Relaxed crystal structures

PdUO4 (P21/c), no spin, relaxed in r2SCAN:
{"group": "P2_1/n", "cell": {"a": 5.385, "b": 5.275, "c": 6.897, "beta": 122.21}, "sites": [["U", "2a", 0, 0, 0], ["Pd", "2d", 0, 0, 0.5], ["O", "4e", 0.1689, 0.1735, 0.3341], ["O", "4e", 0.2867, 0.1914, 0.9872]]}

PdUO4 (P21/c), relaxed in r2SCAN:
{"group": "P2_1/n", "cell": {"a": 5.386, "b": 5.273, "c": 6.895, "beta": 122.16}, "sites": [["U", "2a", 0, 0, 0], ["Pd", "2d", 0, 0, 0.5], ["O", "4e", 0.1689, 0.1735, 0.3341], ["O", "4e", 0.2863, 0.1914, 0.9867]]}

PdUO4 (P-1), no spin, relaxed in r2SCAN:
{"group": "P-1", "cell": {"a": 5.169, "b": 4.853, "c": 3.596, "alpha": 81.56, "beta": 103.09, "gamma": 99.25}, "sites": [["U", "1a", 0, 0, 0], ["Pd", "1h", 0.5, 0.5, 0.5], ["O", "2i", 0.2644, 0.7497, 0.1408], ["O", "2i", 0.1849, 0.2084, 0.52]]}

AuUO4 (P21/c), relaxed in r2SCAN:
{"group": "P2_1/n", "cell": {"a": 5.523, "b": 5.383, "c": 7.158, "beta": 125.61}, "sites": [["U", "2a", 0, 0, 0], ["Au", "2d", 0, 0, 0.5], ["O", "4e", 0.1729, 0.1748, 0.3299], ["O", "4e", 0.2939, 0.1794, 0.9985]]}

PtUO4 (P21/c), relaxed in r2SCAN:
{"group": "P2_1/n", "cell": {"a": 5.379, "b": 5.292, "c": 6.905, "beta": 121.84}, "sites": [["U", "2a", 0, 0, 0], ["Pt", "2d", 0, 0, 0.5], ["O", "4e", 0.172, 0.173, 0.3373], ["O", "4e", 0.2971, 0.1951, 1.0008]]}
